Relaxed structures from a DFT study of interstitial H in amorphous In-Ga-Zn oxide (In:Ga:Zn = 2:3:1)

They can include metastable forms and reference structures, such as a clean host or a free molecule. Learned potentials proposed many of the starting structures, and made any amorphous part.

A periodic cell (Ga36HIn24O102Zn12, charge -1), relaxed in r2SCAN:
175
Lattice="12.9499 0 0 0 12.9499 0 0 0 12.9499" pbc="T T T"
In 11.657 3.087 0.097
O 7.923 6.396 0.148
O 0.358 6.848 0.133
O 0.261 1.554 0.45
Zn 10.252 10.574 0.386
Ga 12.814 12.608 0.374
O 6.35 8.825 0.558
O 5.187 0.775 0.699
Zn 9.599 5.658 0.775
O 6.766 11.4 0.949
O 1.385 11.692 1.09
In 6.547 5.155 1.225
O 10.117 2.06 1.447
O 3.114 5.501 1.413
O 2.589 2.405 1.519
In 12.376 8.317 1.522
In 2.988 0.148 1.565
Ga 8.36 2.528 1.605
O 12.655 4.076 1.627
O 5.434 3.393 1.671
In 1.087 5.587 1.827
O 1.944 8.478 1.826
O 9.422 12.27 1.759
O 10.478 6.945 1.873
Ga 7.656 12.546 2.024
In 3.946 7.686 2.075
Ga 6.625 9.845 2.104
O 12.061 12.506 2.133
O 8.274 4.306 2.214
O 10.155 9.733 2.172
O 5.661 6.487 2.548
Ga 10.716 0.725 2.603
O 7.391 1.287 2.593
Zn 5.457 1.367 2.604
In 0.711 2.354 2.558
In 3.673 3.898 2.739
O 4.953 9.518 2.825
O 4.401 12.46 2.929
Ga 9.577 8.196 2.972
O 7.754 8.466 2.989
O 0.108 6.879 3.076
O 12.857 9.554 3.231
In 0.633 11.612 3.168
O 1.693 0.553 3.313
Ga 9.552 11.144 3.313
O 7.554 11.195 3.413
O 11.959 1.876 3.547
Zn 11.444 5.993 3.481
O 1.635 4.105 3.606
Ga 1.614 8.688 3.74
Ga 4.112 10.867 3.783
Ga 6.74 7.172 3.855
O 4.404 2.143 4.031
O 3.12 7.613 4.045
Ga 8.495 4.286 4.097
O 2.3 10.559 4.161
O 10.068 12.771 4.159
O 9.275 2.531 4.386
O 8.07 6.091 4.528
O 10.61 7.607 4.471
O 4.448 4.747 4.582
O 10.292 4.932 4.561
Zn 2.873 1.168 4.728
O 9.979 10.137 4.788
In 11.209 3.03 5.032
O 7.08 3.467 5.1
In 11.87 9.284 5.136
O 12.592 11.532 5.249
Zn 6.882 11.692 5.213
Ga 5.268 3.251 5.256
O 5.826 7.705 5.341
O 4.99 11.099 5.388
Ga 1.422 4.301 5.467
In 4.017 6.51 5.563
O 0.885 8.72 5.601
Ga 8.115 1.968 5.699
Ga 9.539 6.591 5.67
Ga 11.072 12.616 5.671
O 6.98 0.561 5.834
O 2.286 2.794 6.018
O 12.57 4.32 5.994
O 1.994 5.942 6.078
O 2.427 0.17 6.291
O 11.375 1.357 6.298
O 8.739 8.173 6.404
In 1.421 11.329 6.354
Ga 6.903 8.466 6.647
Ga 9.441 10.015 6.554
O 7.597 10.406 6.586
Ga 1.128 7.387 6.834
O 5.213 2.691 7.013
Ga 4.425 10.744 7.081
O 10.128 11.801 7.052
O 11.197 9.414 7.222
O 8.899 2.445 7.347
Zn 5.878 0.827 7.443
Ga 1.965 1.631 7.394
O 9.902 5.947 7.362
O 12.364 6.997 7.435
O 4.473 5.895 7.55
O 2.754 10.228 7.456
Ga 12.14 5.142 7.648
O 5.505 9.308 7.673
O 7.028 7.251 8.137
In 10.929 1.906 8.222
Ga 4.986 4.161 8.157
O 5.236 12.052 8.15
O 0.348 1.875 8.316
O 2.209 7.683 8.292
Zn 6.77 10.778 8.338
O 0.589 11.708 8.284
Ga 8.799 6.933 8.513
In 11.563 11.171 8.479
O 0.789 4.888 8.582
Ga 7.785 2.725 8.817
O 11.291 3.889 8.758
O 2.846 0.987 8.943
Ga 11.62 8.029 8.855
O 7.13 0.992 8.979
O 3.377 3.77 8.959
In 2.611 5.744 9.021
In 5.152 7.668 9.02
O 6.569 4.107 9.079
O 9.755 8.434 9.202
O 11.353 0.258 9.42
In 2.115 9.516 9.393
O 12.799 9.325 9.536
O 8.086 10.985 9.645
In 0.833 0.32 9.73
Zn 0.308 3.428 9.734
Zn 4.315 12.73 9.93
O 8.984 3.101 10.122
O 8.693 5.971 10.101
O 4.062 9.081 10.062
Ga 3.25 2.43 10.207
O 4.593 6.004 10.191
O 11.711 6.647 10.216
H 3.014 11.621 10.229
Ga 7.448 12.665 10.28
Ga 9.291 9.783 10.404
O 10.831 10.823 10.447
In 10.391 4.801 10.485
O 4.864 1.673 10.657
In 6.735 5.616 10.669
O 1.384 2.16 10.817
O 1.928 6.128 11.009
O 6.543 7.852 10.976
O 5.901 12.064 11.046
Ga 10.644 12.936 11.124
O 8.791 0.331 11.314
Ga 12.642 10.168 11.293
O 12.446 4.323 11.39
Ga 0.123 6.075 11.364
O 0.41 11.994 11.372
O 1.567 9.602 11.499
O 10.859 1.839 11.589
Ga 9.036 2.216 11.721
In 4.905 9.099 11.94
O 3.296 3.415 12.003
In 3.647 5.543 12.14
Zn 2.359 11.447 12.066
O 8.985 9.351 12.153
O 5.725 4.751 12.281
O 2.782 0.448 12.45
In 5.341 2.56 12.524
O 9.941 4.271 12.513
Ga 7.672 8.097 12.463
Ga 1.977 2.11 12.631
O 11.13 12.181 12.682
O 7.604 2.514 12.846
Zn 1.893 8.226 12.79
O 4.101 10.827 12.824
Ga 5.422 12.097 12.819
O 3.786 7.584 12.867
O 11.931 9.51 12.854

A periodic cell (Ga36HIn24O102Zn12, charge -1), relaxed in HSE06:
175
Lattice="12.9499 0 0 0 12.9499 0 0 0 12.9499" pbc="T T T"
In 11.652 3.093 0.098
O 0.373 6.827 0.129
O 7.907 6.408 0.169
O 0.262 1.548 0.438
Zn 10.277 10.522 0.356
Ga 12.811 12.609 0.38
O 6.361 8.855 0.537
O 5.188 0.778 0.693
Zn 9.602 5.708 0.755
O 6.76 11.415 0.966
O 1.372 11.689 1.1
In 6.54 5.157 1.232
O 3.104 5.492 1.419
O 10.116 2.091 1.462
O 2.586 2.388 1.526
In 12.413 8.301 1.519
In 2.965 0.141 1.578
Ga 8.357 2.538 1.607
O 12.697 4.054 1.593
O 5.415 3.408 1.661
In 1.089 5.572 1.825
O 1.94 8.466 1.83
O 9.421 12.324 1.774
O 10.484 6.989 1.868
Ga 7.657 12.56 2.031
In 3.938 7.681 2.087
Ga 6.622 9.853 2.099
O 12.068 12.531 2.138
O 8.247 4.303 2.225
O 10.124 9.772 2.162
In 0.706 2.345 2.545
O 5.666 6.505 2.537
Ga 10.716 0.745 2.605
O 7.377 1.301 2.582
Zn 5.444 1.371 2.594
In 3.663 3.889 2.734
O 4.949 9.52 2.815
O 4.379 12.452 2.919
Ga 9.58 8.234 2.971
O 7.752 8.48 2.984
O 0.105 6.86 3.054
O 12.852 9.548 3.228
In 0.622 11.608 3.17
O 1.678 0.549 3.316
Ga 9.554 11.177 3.306
O 7.559 11.214 3.416
O 11.956 1.909 3.539
Zn 11.42 6.026 3.48
O 1.635 4.086 3.603
Ga 1.618 8.694 3.745
Ga 6.743 7.183 3.848
Ga 4.103 10.863 3.779
O 4.4 2.146 4.032
Ga 8.494 4.292 4.101
O 3.123 7.617 4.051
O 2.292 10.552 4.15
O 10.091 12.785 4.163
O 9.272 2.545 4.413
O 8.068 6.096 4.516
O 10.597 7.625 4.469
O 4.441 4.743 4.572
O 10.292 4.937 4.556
Zn 2.852 1.185 4.729
O 9.999 10.158 4.771
In 11.205 3.039 5.03
O 7.081 3.478 5.11
In 11.871 9.292 5.135
Ga 5.271 3.254 5.247
Zn 6.868 11.704 5.215
O 5.825 7.693 5.338
O 12.606 11.533 5.251
O 4.97 11.098 5.389
Ga 1.424 4.294 5.457
In 4.02 6.499 5.556
O 0.866 8.686 5.588
Ga 8.113 1.986 5.72
Ga 9.515 6.612 5.666
Ga 11.085 12.623 5.672
O 6.985 0.574 5.843
O 2.272 2.791 6.027
O 12.577 4.306 5.997
O 1.997 5.933 6.066
O 2.407 0.178 6.292
O 11.38 1.367 6.296
O 8.717 8.204 6.356
In 1.409 11.354 6.38
Ga 9.439 10.02 6.526
Ga 6.895 8.477 6.637
O 7.596 10.419 6.582
Ga 1.12 7.367 6.826
O 5.213 2.708 7.005
O 10.139 11.798 7.04
Ga 4.414 10.742 7.085
O 11.192 9.417 7.213
O 9.853 5.965 7.349
Zn 5.886 0.836 7.449
Ga 1.953 1.631 7.399
O 8.903 2.432 7.369
O 4.478 5.897 7.545
O 12.368 6.967 7.457
O 2.736 10.249 7.476
Ga 12.189 5.111 7.66
O 5.496 9.309 7.668
O 7.036 7.285 8.138
O 5.233 12.052 8.144
In 10.946 1.901 8.218
Ga 4.996 4.168 8.153
O 0.344 1.858 8.34
O 2.199 7.664 8.284
Zn 6.77 10.785 8.325
O 0.547 11.736 8.272
Ga 8.789 6.92 8.529
In 11.545 11.173 8.475
O 0.823 4.859 8.591
Ga 7.795 2.726 8.834
O 11.286 3.889 8.75
O 2.848 0.999 8.936
Ga 11.627 8.013 8.866
O 7.125 1 8.998
O 3.404 3.782 8.982
In 2.628 5.743 9.029
In 5.173 7.669 9.026
O 6.575 4.108 9.08
O 9.765 8.412 9.202
O 11.32 0.261 9.426
In 2.125 9.473 9.397
O 12.815 9.307 9.531
O 8.081 10.975 9.647
In 0.863 0.301 9.734
Zn 0.32 3.408 9.751
Zn 4.328 12.731 9.936
O 8.985 3.105 10.144
O 8.681 5.954 10.109
O 4.066 9.056 10.066
Ga 3.258 2.432 10.21
O 4.601 6.013 10.192
O 11.72 6.628 10.224
H 2.994 11.63 10.212
Ga 7.453 12.658 10.281
Ga 9.296 9.774 10.386
O 10.841 10.798 10.43
In 10.393 4.797 10.483
O 4.856 1.674 10.68
In 6.726 5.605 10.674
O 1.41 2.137 10.821
O 1.939 6.115 11.01
O 6.536 7.836 10.98
O 5.911 12.076 11.056
Ga 10.647 12.938 11.135
O 8.794 0.322 11.312
Ga 12.654 10.16 11.283
O 12.457 4.303 11.381
Ga 0.133 6.051 11.365
O 0.414 11.984 11.362
O 1.578 9.588 11.49
O 10.843 1.829 11.626
Ga 9.025 2.196 11.723
In 4.899 9.081 11.944
O 3.295 3.415 12.017
In 3.652 5.533 12.143
O 8.992 9.326 12.127
Zn 2.358 11.433 12.08
O 5.726 4.754 12.286
O 2.782 0.431 12.476
In 5.334 2.562 12.535
O 9.983 4.318 12.515
Ga 7.666 8.096 12.456
Ga 1.985 2.095 12.637
O 11.144 12.143 12.669
O 7.611 2.523 12.847
Zn 1.901 8.203 12.783
O 11.961 9.475 12.844
O 4.115 10.817 12.803
Ga 5.421 12.098 12.824
O 3.795 7.57 12.881

A periodic cell (Ga36In24O102Zn12), relaxed in r2SCAN:
174
Lattice="12.9499 0 0 0 12.9499 0 0 0 12.9499" pbc="T T T"
In 11.651 3.103 0.111
O 7.908 6.404 0.118
O 0.345 6.847 0.139
Zn 10.251 10.56 0.411
O 0.242 1.56 0.498
O 6.326 8.845 0.549
Ga 12.775 12.635 0.454
O 5.148 0.817 0.727
Zn 9.567 5.625 0.754
O 6.724 11.43 0.926
O 1.361 11.737 1.166
In 6.537 5.205 1.252
O 3.087 5.516 1.437
O 10.127 2.072 1.477
O 2.565 2.407 1.548
In 2.982 0.209 1.621
Ga 8.364 2.541 1.587
In 12.373 8.336 1.556
O 5.446 3.43 1.706
O 12.622 4.081 1.664
In 1.061 5.592 1.846
O 1.91 8.512 1.839
O 9.434 12.257 1.776
O 10.449 6.908 1.867
Ga 7.666 12.539 1.998
In 3.912 7.705 2.093
Ga 6.602 9.861 2.096
O 8.289 4.327 2.186
O 10.171 9.713 2.195
O 12.036 12.532 2.198
O 7.402 1.285 2.562
In 0.683 2.369 2.611
O 5.633 6.517 2.565
Ga 10.697 0.763 2.676
Zn 5.475 1.352 2.653
In 3.662 3.905 2.753
O 4.925 9.539 2.812
O 4.401 12.466 2.948
Ga 9.556 8.168 2.957
O 7.736 8.467 2.975
O 0.076 6.89 3.082
O 12.845 9.592 3.27
Ga 9.56 11.14 3.33
In 0.606 11.654 3.258
O 1.685 0.578 3.382
O 7.55 11.178 3.382
Zn 11.418 5.984 3.479
O 11.958 1.868 3.644
O 1.629 4.09 3.634
Ga 1.604 8.73 3.769
Ga 4.093 10.874 3.798
Ga 6.727 7.187 3.867
O 4.396 2.15 4.038
Ga 8.499 4.301 4.077
O 3.103 7.646 4.067
O 2.285 10.59 4.204
O 10.042 12.778 4.203
O 9.281 2.542 4.365
O 8.064 6.099 4.52
O 10.588 7.612 4.472
O 4.43 4.761 4.589
O 10.284 4.935 4.597
Zn 2.874 1.185 4.787
O 9.98 10.157 4.823
O 7.054 3.456 5.013
In 11.188 3.03 5.119
In 11.854 9.279 5.159
Zn 6.871 11.624 5.184
Ga 5.25 3.271 5.258
O 12.583 11.593 5.335
O 5.814 7.705 5.358
O 4.979 11.063 5.401
Ga 1.441 4.263 5.499
Ga 8.072 1.963 5.616
In 4.002 6.519 5.574
O 0.865 8.712 5.615
O 6.976 0.524 5.725
Ga 9.535 6.583 5.677
Ga 11.028 12.66 5.738
O 12.587 4.312 6.008
O 2.369 2.796 6.067
O 1.991 5.92 6.074
O 2.564 0.174 6.391
O 11.243 1.394 6.442
O 8.733 8.156 6.44
In 1.419 11.406 6.434
Ga 9.428 10.006 6.579
O 7.583 10.388 6.594
Ga 6.892 8.447 6.668
Ga 1.106 7.355 6.81
O 5.259 2.68 7.017
Ga 4.398 10.727 7.093
O 10.083 11.801 7.098
Zn 5.928 0.774 7.317
O 8.713 2.439 7.319
O 11.187 9.419 7.258
O 9.894 5.928 7.372
O 12.346 6.991 7.429
Ga 2.137 1.651 7.5
O 2.726 10.252 7.525
Ga 12.13 5.132 7.648
O 4.454 5.861 7.558
O 5.486 9.299 7.686
O 5.256 12.046 8.116
Ga 4.958 4.138 8.171
O 6.997 7.237 8.16
O 2.229 7.639 8.247
O 0.507 1.872 8.326
In 10.598 1.932 8.343
Zn 6.765 10.756 8.345
O 0.591 11.693 8.373
Ga 8.771 6.906 8.515
In 11.55 11.197 8.486
O 0.759 4.907 8.612
Ga 7.646 2.699 8.828
O 11.3 3.86 8.753
Ga 11.59 8.018 8.846
O 3.323 3.7 8.924
O 7.036 0.94 9.002
In 2.6 5.71 9.018
In 5.107 7.678 9.027
O 2.952 0.897 9.119
O 6.519 4.111 9.137
O 9.728 8.404 9.223
O 11.34 0.296 9.434
In 2.038 9.388 9.387
O 12.79 9.275 9.571
Zn 0.28 3.398 9.7
O 8.067 10.953 9.674
Zn 4.694 0.17 9.777
In 0.78 0.361 9.765
O 9.066 2.916 9.976
O 8.661 5.895 10.08
O 4.02 9.14 10.053
O 4.547 6.012 10.196
O 11.687 6.637 10.216
Ga 3.229 2.479 10.305
Ga 7.495 12.631 10.31
Ga 9.3 9.763 10.418
In 10.405 4.807 10.46
O 10.834 10.821 10.45
O 4.954 1.917 10.68
In 6.696 5.651 10.698
O 1.36 2.179 10.86
O 1.911 6.169 10.998
O 6.513 7.871 10.975
O 5.876 12.167 11.043
Ga 10.66 12.937 11.151
O 8.811 0.327 11.338
Ga 12.63 10.181 11.301
O 12.431 4.323 11.396
Ga 0.109 6.073 11.363
O 0.441 11.993 11.388
O 1.578 9.632 11.506
O 10.874 1.83 11.621
Ga 9.058 2.244 11.707
In 4.873 9.105 11.937
O 3.248 3.442 12.057
In 3.607 5.57 12.166
O 8.983 9.355 12.169
O 5.682 4.813 12.321
Zn 2.245 11.403 12.301
O 2.776 0.433 12.463
O 9.89 4.228 12.459
Ga 7.652 8.117 12.467
In 5.352 2.631 12.601
Ga 1.948 2.098 12.668
O 11.149 12.156 12.694
O 7.615 2.533 12.821
Zn 1.854 8.217 12.796
O 4.075 10.858 12.757
Ga 5.369 12.153 12.818
O 3.754 7.608 12.881
O 11.945 9.515 12.87

A periodic cell (Ga36HIn24O102Zn12, charge +1), relaxed in r2SCAN:
175
Lattice="12.9499 0 0 0 12.9499 0 0 0 12.9499" pbc="T T T"
O 11.722 9.649 0.033
In 11.663 3.123 0.128
O 7.921 6.352 0.152
O 0.168 6.855 0.172
Ga 0.049 12.797 0.395
O 0.332 1.697 0.483
Zn 9.951 10.357 0.475
O 6.309 8.787 0.601
O 5.104 0.764 0.788
Zn 9.579 5.552 0.775
O 6.726 11.376 0.94
O 1.486 11.781 1.054
In 6.539 5.177 1.259
O 3.073 5.539 1.432
O 10.151 2.048 1.499
O 2.632 2.458 1.535
O 9.465 11.965 1.519
In 3.049 0.257 1.619
Ga 8.387 2.515 1.566
In 12.215 8.339 1.586
O 5.461 3.391 1.691
O 12.656 4.116 1.677
O 1.857 8.455 1.804
In 1.05 5.684 1.882
O 10.408 6.81 1.941
Ga 7.759 12.476 1.924
O 12.026 12.551 1.932
In 3.888 7.722 2.079
Ga 6.597 9.831 2.129
O 8.292 4.28 2.184
O 10.168 9.525 2.268
O 7.482 1.202 2.516
O 5.599 6.488 2.553
Ga 10.847 0.841 2.681
Zn 5.581 1.478 2.65
In 0.781 2.471 2.651
In 3.69 3.969 2.775
O 4.903 9.558 2.808
Ga 9.469 8.02 3.045
O 7.68 8.45 3.026
O 0.048 6.95 3.146
O 12.813 9.621 3.235
In 0.57 11.656 3.165
O 4.276 12.567 3.17
O 1.642 0.569 3.267
Ga 9.585 11.052 3.268
O 7.606 11.197 3.373
O 12.044 1.901 3.647
O 1.653 4.211 3.641
Zn 11.434 5.969 3.564
Ga 1.539 8.693 3.73
Ga 4.063 10.844 3.814
Ga 6.668 7.141 3.885
O 4.421 2.19 4.023
O 10.124 12.722 4.017
Ga 8.501 4.274 4.082
O 3.071 7.663 4.05
O 2.243 10.585 4.145
O 9.275 2.511 4.4
O 8.085 6.105 4.463
O 10.569 7.587 4.538
Zn 3.148 0.814 4.575
O 4.445 4.822 4.609
O 10.273 4.91 4.642
O 9.987 10.201 4.834
O 7.027 3.459 4.988
In 11.197 3.035 5.13
In 11.822 9.274 5.152
O 12.556 11.598 5.227
Zn 6.881 11.703 5.176
Ga 5.205 3.304 5.299
O 5.782 7.697 5.368
O 4.998 11.078 5.377
Ga 1.473 4.364 5.523
In 3.956 6.572 5.6
O 0.839 8.786 5.633
Ga 8.038 2.001 5.677
Ga 9.492 6.576 5.732
Ga 10.989 12.604 5.666
O 6.933 0.567 5.832
O 12.612 4.322 6.024
O 2.485 2.974 6.072
O 2.434 0.181 6.207
O 1.953 6.042 6.152
In 1.394 11.335 6.309
O 11.214 1.344 6.35
O 8.672 8.173 6.396
Ga 9.385 10 6.566
O 7.553 10.415 6.566
Ga 6.852 8.459 6.677
Ga 1.087 7.491 6.915
O 5.295 2.782 7.061
Ga 4.406 10.768 7.062
O 10.069 11.796 7.066
Ga 2.097 1.7 7.287
O 8.75 2.507 7.343
O 11.127 9.399 7.251
O 9.823 5.951 7.425
O 2.739 10.269 7.431
Zn 5.859 0.86 7.464
O 12.324 7.001 7.478
O 4.43 5.995 7.605
Ga 12.2 5.136 7.679
O 5.462 9.329 7.68
O 5.204 12.072 8.143
O 0.491 1.811 8.239
Ga 4.97 4.257 8.178
O 6.962 7.276 8.2
In 10.665 1.905 8.263
Zn 6.737 10.822 8.292
O 0.583 11.57 8.304
O 2.084 7.824 8.425
In 11.51 11.156 8.489
Ga 8.718 6.909 8.574
O 11.325 3.843 8.729
O 0.784 4.928 8.696
O 3.063 1.107 8.807
Ga 7.708 2.734 8.873
Ga 11.527 8.009 8.883
O 7.094 0.988 9.043
O 3.388 3.906 9.027
In 2.567 5.866 9.107
In 5.064 7.772 9.059
O 6.522 4.114 9.186
O 11.359 0.264 9.328
O 9.671 8.424 9.252
In 2.034 9.79 9.43
In 1.031 0.265 9.593
Zn 0.328 3.321 9.646
O 12.567 9.397 9.618
O 7.991 10.965 9.652
Zn 4.315 12.764 9.873
O 9.152 2.852 10.036
O 8.644 5.876 10.121
O 3.984 9.225 10.12
Ga 3.289 2.489 10.159
O 11.636 6.612 10.244
O 4.532 6.123 10.258
Ga 7.449 12.647 10.321
In 10.381 4.754 10.442
Ga 9.166 9.777 10.411
O 2.499 11.885 10.474
O 10.656 10.907 10.575
In 6.665 5.663 10.699
O 4.833 1.7 10.757
O 1.445 2.11 10.777
O 6.512 7.878 10.996
Ga 10.78 12.84 11.043
O 1.859 6.254 11.127
O 5.856 12.106 11.063
O 8.879 0.182 11.34
O 12.449 4.25 11.381
Ga 0.048 6.033 11.385
Ga 12.419 10.136 11.378
O 1.309 9.579 11.572
H 2.662 0.108 11.678
Ga 9.094 2.069 11.722
O 12.568 12.151 11.665
O 10.901 1.588 11.837
O 3.26 3.522 11.997
In 4.901 9.113 11.963
In 3.629 5.605 12.185
O 8.891 9.297 12.153
O 5.693 4.775 12.323
Zn 2.321 11.026 12.35
O 2.774 0.646 12.496
O 9.914 4.171 12.467
Ga 7.61 8.041 12.506
Ga 1.955 2.34 12.629
In 5.331 2.591 12.57
Zn 1.776 8.071 12.734
O 7.632 2.412 12.806
Ga 5.417 12.126 12.833
O 3.726 7.646 12.88
O 4.125 10.831 12.927

A periodic cell (Ga36HIn24O102Zn12, charge +1), relaxed in HSE06:
175
Lattice="12.9499 0 0 0 12.9499 0 0 0 12.9499" pbc="T T T"
O 11.723 9.611 0.022
In 11.668 3.117 0.111
O 7.909 6.361 0.174
O 0.178 6.849 0.173
Ga 0.045 12.792 0.403
O 0.336 1.686 0.467
Zn 9.954 10.33 0.475
O 6.319 8.809 0.585
O 5.09 0.765 0.786
Zn 9.572 5.571 0.77
O 6.708 11.388 0.969
O 1.487 11.785 1.054
In 6.534 5.176 1.262
O 3.059 5.53 1.439
O 10.159 2.047 1.503
O 2.629 2.443 1.537
O 9.461 11.948 1.518
In 3.037 0.259 1.621
Ga 8.399 2.515 1.559
O 12.694 4.092 1.633
In 12.216 8.332 1.592
O 5.443 3.403 1.679
O 1.869 8.456 1.819
In 1.042 5.672 1.871
O 10.405 6.826 1.944
Ga 7.768 12.47 1.937
O 12.038 12.556 1.948
In 3.879 7.71 2.095
Ga 6.588 9.831 2.128
O 8.276 4.271 2.186
O 10.174 9.528 2.275
O 7.483 1.203 2.493
O 5.606 6.499 2.543
Zn 5.583 1.497 2.629
In 0.779 2.465 2.637
Ga 10.863 0.851 2.687
In 3.675 3.96 2.771
O 4.897 9.555 2.807
Ga 9.468 8.032 3.05
O 7.679 8.457 3.022
O 0.044 6.938 3.121
O 12.815 9.617 3.236
In 0.574 11.648 3.17
O 4.245 12.551 3.164
O 1.628 0.567 3.261
Ga 9.594 11.059 3.266
O 7.617 11.201 3.383
O 12.044 1.931 3.641
O 1.646 4.193 3.635
Zn 11.417 5.993 3.571
Ga 1.541 8.693 3.739
Ga 4.052 10.834 3.816
Ga 6.671 7.147 3.88
O 4.425 2.191 4.014
O 10.141 12.727 4.013
Ga 8.502 4.276 4.081
O 3.076 7.665 4.062
O 2.234 10.579 4.154
O 9.272 2.522 4.419
O 8.087 6.108 4.449
O 10.561 7.596 4.544
Zn 3.147 0.805 4.556
O 4.438 4.819 4.594
O 10.273 4.909 4.64
O 10.01 10.215 4.83
O 7.026 3.468 4.987
In 11.194 3.042 5.128
In 11.826 9.279 5.156
O 12.571 11.609 5.231
Zn 6.872 11.705 5.184
Ga 5.204 3.308 5.287
O 5.786 7.679 5.369
O 4.98 11.075 5.382
Ga 1.474 4.362 5.512
In 3.958 6.559 5.595
O 0.819 8.745 5.619
Ga 8.031 2.016 5.686
Ga 9.47 6.59 5.732
Ga 10.996 12.612 5.665
O 6.938 0.576 5.836
O 12.617 4.311 6.026
O 2.498 2.996 6.078
O 1.956 6.037 6.143
O 2.436 0.203 6.205
O 11.206 1.356 6.348
In 1.386 11.383 6.335
O 8.655 8.196 6.358
Ga 9.387 10.003 6.551
O 7.554 10.42 6.573
Ga 6.846 8.467 6.671
Ga 1.078 7.471 6.912
O 5.298 2.799 7.05
Ga 4.394 10.762 7.068
O 10.08 11.792 7.053
Ga 2.118 1.723 7.284
O 11.124 9.405 7.252
O 8.738 2.502 7.358
O 9.775 5.962 7.417
Zn 5.867 0.861 7.465
O 12.323 6.98 7.502
O 2.717 10.304 7.454
O 4.435 6 7.601
Ga 12.234 5.114 7.687
O 5.448 9.325 7.675
O 5.202 12.067 8.141
O 0.52 1.81 8.242
Ga 4.972 4.265 8.171
O 6.97 7.31 8.206
In 10.646 1.913 8.255
Zn 6.731 10.816 8.292
O 0.551 11.604 8.298
O 2.076 7.811 8.42
In 11.499 11.164 8.486
Ga 8.71 6.903 8.593
O 11.318 3.844 8.726
O 0.807 4.912 8.7
O 3.088 1.124 8.801
Ga 7.702 2.74 8.885
Ga 11.534 8.003 8.898
O 3.405 3.917 9.04
O 7.089 0.996 9.055
In 2.573 5.867 9.118
In 5.077 7.764 9.058
O 6.52 4.122 9.183
O 11.315 0.277 9.313
O 9.679 8.41 9.26
In 2.046 9.754 9.441
In 1.092 0.27 9.558
O 12.579 9.393 9.62
Zn 0.334 3.309 9.655
O 7.975 10.954 9.664
Zn 4.331 12.769 9.879
O 9.143 2.864 10.045
O 8.633 5.865 10.131
O 3.986 9.193 10.124
Ga 3.3 2.5 10.165
O 4.531 6.127 10.259
O 11.64 6.601 10.256
Ga 7.455 12.645 10.321
In 10.381 4.756 10.443
Ga 9.172 9.777 10.402
O 10.659 10.903 10.549
O 2.504 11.888 10.463
In 6.654 5.652 10.704
O 4.835 1.719 10.775
O 1.471 2.097 10.772
O 6.501 7.854 11.007
Ga 10.786 12.845 11.032
O 1.863 6.237 11.128
O 5.867 12.134 11.078
O 8.886 0.178 11.33
O 12.457 4.24 11.371
Ga 0.054 6.02 11.392
Ga 12.421 10.132 11.379
O 1.317 9.581 11.572
H 2.662 0.107 11.676
Ga 9.091 2.056 11.713
O 12.533 12.132 11.693
O 10.892 1.588 11.841
O 3.256 3.524 12.012
In 4.891 9.083 11.97
O 8.89 9.288 12.138
In 3.626 5.599 12.187
O 5.692 4.778 12.328
Zn 2.326 11.036 12.346
O 2.779 0.632 12.495
O 9.947 4.198 12.468
Ga 7.607 8.039 12.502
Ga 1.962 2.325 12.627
In 5.328 2.594 12.578
O 7.645 2.421 12.803
Zn 1.775 8.073 12.752
Ga 5.416 12.123 12.84
O 3.726 7.629 12.898
O 4.136 10.818 12.894
